Relaxed structures: Fd-3m Ge(100) on Pm-3m SrZrO3(100)

1 cell of Ge(100) on 1 of SrZrO3(100), with [01-1] along [010]; the film is strained by +3.5% and +3.5% in the plane and −3.1% along its normal. The learned potential PET-MAD placed the film on the substrate, for up to three pairs of terminations. DFT then relaxed up to 6 Å on each side of the interface, with the rest of the substrate held and the rest of the film rigid, and the same atoms of each slab alone.

The interface (Ge16H2O15Sr5Zr5), relaxed in r2SCAN+rVV10:
43
Lattice="4.1398 0 0 0 4.1398 0 0 0 56" pbc="T T F"
O 0.002 2.064 7.225
Zr 2.068 2.065 7.212
O 2.075 4.136 7.224
Sr 4.132 4.134 9.046
O 2.075 2.068 9.165
O 0.004 2.07 11.252
Zr 2.071 2.069 11.257
O 2.084 4.139 11.254
Sr 0 0 13.303
O 2.07 2.07 13.303
O 2.07 0 15.373
O 0 2.07 15.373
Zr 2.07 2.07 15.373
Sr 0 0 17.443
O 2.07 2.07 17.443
O 2.07 0 19.512
O 0 2.07 19.512
Zr 2.07 2.07 19.512
Sr 4.13 0.1 21.572
O 2.079 1.991 21.579
O 0.007 2.021 23.641
Zr 2.074 2.105 23.641
O 2.086 4.123 23.597
Sr 0.002 0.303 25.647
O 2.074 1.812 25.712
Ge 2.074 2.705 27.435
Ge 0.004 1.898 28.675
Ge 0.005 3.968 30.086
Ge 2.075 3.988 31.475
Ge 2.075 1.915 32.865
Ge 0.005 1.915 34.235
Ge 0.005 3.985 35.605
Ge 2.075 3.985 36.975
Ge 2.075 1.915 38.345
Ge 0.005 1.915 39.715
Ge 0.005 3.985 41.085
Ge 2.075 3.985 42.455
Ge 2.08 1.915 43.829
Ge 0.01 1.917 45.209
Ge 0.009 3.987 46.576
Ge 2.08 3.995 47.91
H 2.075 1.064 48.837
H 2.08 2.794 48.847

The strained slab of Fd-3m Ge(100) alone (Ge16H2), relaxed in r2SCAN+rVV10:
18
Lattice="4.1398 0 0 0 4.1398 0 0 0 34.56" pbc="T T F"
Ge 2.075 2.735 6.601
Ge 0.005 1.895 7.767
Ge 0.005 4 9.212
Ge 2.075 3.989 10.614
Ge 2.073 1.921 12.008
Ge 0.003 1.921 13.378
Ge 0.003 3.991 14.748
Ge 2.073 3.991 16.118
Ge 2.073 1.921 17.488
Ge 0.003 1.921 18.858
Ge 0.003 3.991 20.228
Ge 2.073 3.991 21.598
Ge 2.077 1.921 22.972
Ge 0.008 1.923 24.352
Ge 0.006 3.993 25.719
Ge 2.078 4.002 27.052
H 2.073 1.07 27.979
H 2.077 2.8 27.989

The interface (Ge16H2O15Sr5Zr5), relaxed in r2SCAN+rVV10:
43
Lattice="4.1398 0 0 0 4.1398 0 0 0 56" pbc="T T F"
O 2.052 2.053 6.963
Sr 0.012 0.011 7.273
Zr 2.069 2.069 8.988
O 4.137 2.063 9.045
O 2.067 4.137 9.044
O 2.069 2.069 11.12
Sr 0 4.137 11.18
O 2.07 0 13.175
O 0 2.07 13.175
Zr 2.07 2.07 13.175
Sr 0 0 15.245
O 2.07 2.07 15.245
O 2.07 0 17.315
O 0 2.07 17.315
Zr 2.07 2.07 17.315
Sr 0 0 19.385
O 2.07 2.07 19.385
O 2.081 0.007 21.45
Zr 2.072 2.04 21.442
O 0.004 2.125 21.422
O 2.071 2.225 23.525
Sr 4.138 3.858 23.549
O 0.001 1.834 25.259
Zr 2.07 1.863 25.527
O 2.073 3.991 25.72
Ge 2.076 3.49 27.73
Ge 0.006 0.166 28.847
Ge 0.006 2.216 30.273
Ge 2.076 2.138 31.664
Ge 2.076 0.069 33.055
Ge 0.006 0.069 34.425
Ge 0.006 2.139 35.795
Ge 2.076 2.139 37.165
Ge 2.076 0.069 38.535
Ge 0.006 0.069 39.904
Ge 0.006 2.139 41.274
Ge 2.076 2.139 42.644
Ge 2.08 0.07 44.019
Ge 0.011 0.072 45.399
Ge 0.009 2.142 46.766
Ge 2.081 2.15 48.099
H 2.08 0.949 49.036
H 2.076 3.359 49.026
